Relaxed structures: Bi2Te3 on ZrNCl

In the stack, the two sheets are strained by up to about 3% to share a cell.

The stack (Bi6Cl8N8Te9Zr8), relaxed in r2SCAN+rVV10:
39
Lattice="7.3928 0 0 -3.6964 6.4024 0 0 0 31.3252" pbc="T T F"
Cl 1.849 1.067 7.072
Cl 5.545 1.068 7.072
Cl 0 4.268 7.072
Cl 3.696 4.268 7.072
Zr 0 0 8.839
Zr 3.696 0 8.839
Zr -1.847 3.201 8.839
Zr 1.848 3.201 8.839
N 0.001 2.134 9.269
N 3.697 2.134 9.27
N -1.848 5.335 9.269
N 1.847 5.336 9.269
N -0.001 0 10.963
N 3.695 0 10.964
N -1.846 3.2 10.963
N 1.848 3.202 10.964
Zr 0 2.134 11.394
Zr 3.697 2.134 11.393
Zr -1.848 5.335 11.393
Zr 1.848 5.336 11.394
Cl 3.708 4.266 13.15
Cl 1.84 1.075 13.158
Cl 5.54 1.06 13.164
Cl 0.002 4.27 13.17
Te 2.782 0.162 16.696
Te -0.918 2.31 16.692
Te 2.762 4.44 16.706
Bi 0.31 0.173 18.46
Bi 4.008 2.302 18.461
Bi 0.308 4.438 18.464
Te 5.241 0.172 20.546
Te 1.544 2.302 20.548
Te -2.158 4.439 20.549
Bi 2.774 0.17 22.633
Bi -0.922 2.305 22.634
Bi 2.775 4.438 22.634
Te 0.31 0.17 24.397
Te 4.006 2.304 24.397
Te 0.31 4.438 24.398
